Relaxed structures: C2/m CoGe(001) on P63/mmc Er(10-10)

2 cells of CoGe(001) on 2 of Er(10-10), with [010] along [1-210]; the film is strained by −3.7% and −4.5% in the plane and +3.2% along its normal. The learned potential PET-MAD placed the film on the substrate, for up to three pairs of terminations. DFT then relaxed up to 6 Å on each side of the interface, with the rest of the substrate held and the rest of the film rigid, and the same atoms of each slab alone.

The interface (24 Co, 16 Er and 24 Ge atoms), relaxed in r2SCAN+rVV10:
64
Lattice="3.5685 0 0 0 11.0329 0 0 0 40.32" pbc="T T F"
Er 1.773 4.136 7.21
Er 1.773 9.652 7.21
Er 3.556 1.374 8.351
Er 3.556 6.891 8.351
Er 3.563 4.136 10.327
Er 3.563 9.652 10.327
Er 1.779 1.377 11.428
Er 1.779 6.893 11.428
Er 1.782 9.648 13.45
Er 1.781 4.113 13.499
Er 3.566 1.412 14.529
Er 3.565 6.819 14.56
Er 0.001 9.526 16.337
Er 0.006 4.079 16.978
Er 1.786 1.008 17.733
Er 1.788 7.083 17.874
Co 1.793 4.6 18.915
Co 0.01 10.054 18.863
Ge 1.795 2.581 20.034
Ge 0.008 8.032 20.046
Ge 0.009 5.277 20.124
Ge 1.794 10.646 20.246
Co 0.011 1.102 20.568
Co 1.793 6.665 20.756
Co 1.794 4.378 21.512
Co 0.01 9.851 21.51
Co 1.794 1.98 22.362
Co 0.01 7.477 22.423
Ge 0.01 3.433 22.568
Ge 1.794 8.926 22.596
Ge 0.01 0.601 23.064
Ge 1.794 6.103 23.138
Co 1.794 3.916 23.996
Co 0.01 9.454 23.995
Ge 1.795 1.74 24.87
Ge 0.011 7.256 24.87
Ge 0.01 4.438 25.372
Ge 1.794 9.955 25.372
Co 0.009 0.368 25.612
Co 1.794 5.884 25.612
Co 1.794 3.518 26.467
Co 0.01 9.034 26.467
Co 1.792 1.153 27.318
Co 0.007 6.669 27.318
Ge 0.009 2.597 27.558
Ge 1.794 8.113 27.558
Ge 1.791 5.271 28.039
Ge 0.007 10.787 28.039
Co 1.793 3.086 28.951
Co 0.009 8.602 28.951
Ge 1.792 0.918 29.765
Ge 0.008 6.434 29.765
Ge 0.009 3.62 30.372
Ge 1.793 9.137 30.372
Co 1.793 5.054 30.481
Co 0.009 10.57 30.481
Co 1.792 2.664 31.488
Co 0.008 8.181 31.488
Co 1.791 0.167 32.119
Co 0.006 5.684 32.119
Ge 0.008 1.536 32.339
Ge 1.792 7.052 32.339
Ge 1.789 4.442 32.947
Ge 0.005 9.959 32.947

The slab of P63/mmc Er(10-10) alone (16 Er atoms), relaxed in r2SCAN+rVV10:
16
Lattice="3.5685 0 0 0 11.0329 0 0 0 24" pbc="T T F"
Er 1.773 4.136 6.697
Er 1.773 9.652 6.697
Er 3.556 1.374 7.838
Er 3.556 6.891 7.838
Er 3.563 4.136 9.813
Er 3.563 9.652 9.813
Er 1.779 1.377 10.915
Er 1.779 6.893 10.915
Er 1.782 4.135 12.977
Er 1.782 9.652 12.977
Er 3.566 1.377 14.087
Er 3.566 6.894 14.087
Er 3.567 4.136 15.924
Er 3.567 9.652 15.924
Er 1.783 1.378 17.024
Er 1.783 6.894 17.024

The strained slab of C2/m CoGe(001) alone (24 Co and 24 Ge atoms), relaxed in r2SCAN+rVV10:
48
Lattice="3.5685 0 0 0 11.0329 0 0 0 26.88" pbc="T T F"
Co 1.8 4.463 6.518
Co 0.016 9.978 6.517
Ge 1.8 2.384 7.311
Ge 0.016 7.9 7.309
Ge 0.016 5.295 7.613
Ge 1.8 10.811 7.611
Co 0.016 1.146 8.229
Co 1.8 6.664 8.23
Co 1.8 4.284 8.884
Co 0.016 9.799 8.882
Co 1.8 1.906 9.814
Co 0.016 7.422 9.815
Ge 0.016 3.355 9.969
Ge 1.8 8.871 9.968
Ge 0.016 0.517 10.543
Ge 1.801 6.034 10.545
Co 1.8 3.864 11.398
Co 0.016 9.381 11.397
Ge 1.801 1.675 12.282
Ge 0.017 7.192 12.282
Ge 0.016 4.374 12.784
Ge 1.8 9.89 12.784
Co 0.016 0.303 13.024
Co 1.8 5.82 13.024
Co 1.801 3.454 13.879
Co 0.016 8.97 13.879
Co 1.798 1.088 14.73
Co 0.014 6.605 14.73
Ge 0.016 2.532 14.97
Ge 1.8 8.049 14.97
Ge 1.798 5.206 15.451
Ge 0.013 10.723 15.451
Co 1.799 3.021 16.363
Co 0.015 8.538 16.363
Ge 1.798 0.853 17.177
Ge 0.014 6.37 17.177
Ge 0.015 3.556 17.784
Ge 1.799 9.072 17.784
Co 1.8 4.989 17.893
Co 0.015 10.506 17.893
Co 1.798 2.6 18.9
Co 0.014 8.116 18.9
Co 1.797 0.103 19.531
Co 0.013 5.619 19.531
Ge 0.014 1.471 19.751
Ge 1.798 6.988 19.751
Ge 1.796 4.378 20.359
Ge 0.011 9.894 20.359

The interface (24 Co, 16 Er and 24 Ge atoms), relaxed in r2SCAN+rVV10:
64
Lattice="3.5685 0 0 0 11.0329 0 0 0 40.32" pbc="T T F"
Er 1.773 4.136 6.98
Er 1.773 9.652 6.98
Er 3.556 1.374 8.121
Er 3.556 6.891 8.121
Er 3.563 4.136 10.097
Er 3.563 9.652 10.097
Er 1.779 1.377 11.198
Er 1.779 6.893 11.198
Er 1.754 4.124 13.096
Er 1.764 9.634 13.349
Er 3.554 1.292 14.429
Er 3.553 6.944 14.381
Er 3.515 4.107 15.882
Er 3.535 9.641 16.754
Er 1.752 1.777 17.788
Er 1.752 6.561 17.784
Ge 3.541 4.325 18.642
Ge 1.752 10.097 19.092
Co 3.538 8.446 19.338
Co 1.755 3.76 20.134
Ge 3.538 2.221 20.204
Ge 1.753 7.444 20.442
Co 3.538 5.883 20.459
Co 1.753 0.83 20.732
Co 1.753 9.424 21.56
Co 3.538 3.824 21.935
Ge 3.537 10.898 21.901
Ge 1.753 5.312 21.974
Ge 1.753 2.496 22.61
Ge 3.537 8.142 22.575
Co 1.753 0.305 23.349
Co 3.537 5.955 23.317
Ge 3.537 3.711 24.308
Ge 1.753 9.224 24.351
Ge 3.537 0.866 24.777
Ge 1.753 6.382 24.777
Co 1.753 2.312 25.017
Co 3.537 7.828 25.017
Co 3.537 5.462 25.872
Co 1.753 10.979 25.872
Co 3.535 3.097 26.723
Co 1.751 8.613 26.723
Ge 1.753 4.541 26.962
Ge 3.537 10.057 26.962
Ge 1.751 1.724 27.464
Ge 3.535 7.241 27.464
Co 3.537 5.049 28.346
Co 1.753 10.565 28.346
Ge 3.536 2.865 29.18
Ge 1.752 8.382 29.18
Ge 3.537 0.022 29.787
Ge 1.752 5.539 29.787
Co 1.752 1.473 29.916
Co 3.536 6.989 29.916
Co 3.536 4.562 30.827
Co 1.751 10.078 30.827
Co 3.534 2.173 31.52
Co 1.75 7.689 31.52
Ge 1.752 3.561 32.1
Ge 3.536 9.077 32.1
Ge 1.748 0.898 32.392
Ge 3.532 6.414 32.392
Co 3.536 4.342 33.221
Co 1.752 9.858 33.221

The strained slab of C2/m CoGe(001) alone (24 Co and 24 Ge atoms), relaxed in r2SCAN+rVV10:
48
Lattice="3.5685 0 0 0 11.0329 0 0 0 26.88" pbc="T T F"
Ge 3.528 4.401 6.479
Ge 1.744 9.917 6.479
Ge 3.528 1.865 7.058
Ge 1.744 7.382 7.058
Co 1.744 3.225 7.384
Co 3.528 8.741 7.384
Co 1.744 0.697 7.904
Co 3.528 6.214 7.904
Co 3.528 3.883 8.998
Co 1.744 9.399 8.998
Ge 1.744 5.324 9.104
Ge 3.528 10.841 9.104
Ge 1.744 2.504 9.688
Ge 3.528 8.021 9.688
Co 1.744 0.353 10.505
Co 3.529 5.87 10.505
Ge 3.528 3.671 11.435
Ge 1.744 9.188 11.435
Ge 3.529 0.841 11.917
Ge 1.744 6.358 11.917
Co 1.744 2.287 12.157
Co 3.528 7.804 12.157
Co 3.529 5.437 13.012
Co 1.745 10.954 13.012
Co 3.526 3.072 13.863
Co 1.742 8.589 13.863
Ge 1.744 4.516 14.102
Ge 3.528 10.032 14.102
Ge 1.743 1.7 14.604
Ge 3.527 7.216 14.604
Co 3.529 5.024 15.486
Co 1.744 10.54 15.486
Ge 3.528 2.84 16.32
Ge 1.743 8.357 16.32
Ge 1.744 5.514 16.927
Ge 3.528 11.03 16.927
Co 1.744 1.448 17.056
Co 3.528 6.965 17.056
Co 3.527 4.537 17.967
Co 1.743 10.053 17.967
Co 3.526 2.148 18.66
Co 1.741 7.665 18.66
Ge 1.743 3.536 19.24
Ge 3.527 9.053 19.24
Ge 1.74 0.873 19.532
Ge 3.524 6.39 19.532
Co 3.527 4.317 20.36
Co 1.743 9.833 20.36

The interface (24 Co, 16 Er and 24 Ge atoms), relaxed in r2SCAN+rVV10:
64
Lattice="3.5685 0 0 0 11.0329 0 0 0 40.32" pbc="T T F"
Er 1.773 4.136 7.137
Er 1.773 9.652 7.137
Er 3.556 1.374 8.278
Er 3.556 6.891 8.278
Er 3.563 4.136 10.254
Er 3.563 9.652 10.254
Er 1.779 1.377 11.355
Er 1.779 6.893 11.355
Er 1.796 4.134 13.444
Er 1.78 9.651 13.445
Er 3.463 1.371 14.46
Er 0.111 6.888 14.459
Er 0.068 4.129 16.58
Er 3.517 9.646 16.58
Er 1.45 1.393 17.6
Er 2.137 6.91 17.6
Co 2.517 3.734 19.096
Co 1.074 9.252 19.096
Ge 0.732 5.24 19.244
Ge 2.858 10.757 19.245
Ge 0.734 2.481 20.053
Ge 2.857 7.997 20.052
Co 0.993 0.257 20.719
Co 2.598 5.773 20.718
Ge 2.627 3.616 21.686
Ge 0.965 9.132 21.686
Ge 2.717 0.759 22.134
Ge 0.875 6.275 22.134
Co 0.898 2.201 22.423
Co 2.694 7.717 22.422
Co 2.675 5.351 23.259
Co 0.917 10.867 23.259
Co 2.68 2.971 24.122
Co 0.912 8.488 24.122
Ge 0.895 4.405 24.35
Ge 2.697 9.922 24.35
Ge 0.903 1.59 24.863
Ge 2.687 7.106 24.863
Co 2.689 4.941 25.743
Co 0.904 10.457 25.743
Ge 2.69 2.777 26.622
Ge 0.905 8.294 26.622
Ge 0.905 5.476 27.124
Ge 2.689 10.992 27.124
Co 0.904 1.406 27.364
Co 2.689 6.922 27.364
Co 2.688 4.515 28.217
Co 0.904 10.031 28.217
Co 2.688 2.123 29.05
Co 0.904 7.64 29.05
Ge 0.904 3.575 29.331
Ge 2.688 9.091 29.331
Ge 0.904 0.719 29.788
Ge 2.688 6.235 29.788
Co 2.687 4.074 30.722
Co 0.903 9.59 30.722
Ge 2.689 1.807 31.433
Ge 0.904 7.324 31.433
Co 0.904 0.527 32.206
Co 2.688 6.044 32.206
Ge 0.904 4.531 32.373
Ge 2.689 10.048 32.373
Co 2.688 3.342 33.044
Co 0.904 8.858 33.044

The strained slab of C2/m CoGe(001) alone (24 Co and 24 Ge atoms), relaxed in r2SCAN+rVV10:
48
Lattice="3.5685 0 0 0 11.0329 0 0 0 26.88" pbc="T T F"
Co 2.692 3.822 6.557
Co 0.907 9.338 6.555
Ge 0.907 5.253 6.656
Ge 2.692 10.769 6.654
Ge 0.907 2.405 7.115
Ge 2.692 7.921 7.114
Co 0.907 0.313 8.001
Co 2.692 5.83 8.002
Ge 2.692 3.581 8.903
Ge 0.907 9.098 8.902
Ge 2.692 0.787 9.448
Ge 0.907 6.305 9.449
Co 0.907 2.217 9.685
Co 2.692 7.736 9.685
Co 2.692 5.303 10.513
Co 0.908 10.819 10.513
Co 2.692 2.913 11.386
Co 0.907 8.429 11.386
Ge 0.908 4.353 11.594
Ge 2.692 9.869 11.594
Ge 0.907 1.534 12.122
Ge 2.691 7.051 12.122
Co 2.692 4.885 13.001
Co 0.908 10.402 13.001
Ge 2.693 2.722 13.881
Ge 0.909 8.238 13.881
Ge 0.909 5.42 14.383
Ge 2.693 10.937 14.383
Co 0.908 1.35 14.623
Co 2.692 6.866 14.623
Co 2.692 4.459 15.476
Co 0.908 9.976 15.476
Co 2.692 2.068 16.308
Co 0.908 7.584 16.308
Ge 0.908 3.519 16.59
Ge 2.692 9.036 16.59
Ge 0.907 0.663 17.047
Ge 2.692 6.18 17.047
Co 2.691 4.018 17.981
Co 0.906 9.535 17.981
Ge 2.692 1.752 18.692
Ge 0.908 7.268 18.692
Co 0.908 0.471 19.465
Co 2.692 5.988 19.465
Ge 0.908 4.476 19.632
Ge 2.692 9.992 19.632
Co 2.692 3.287 20.303
Co 0.908 8.803 20.303
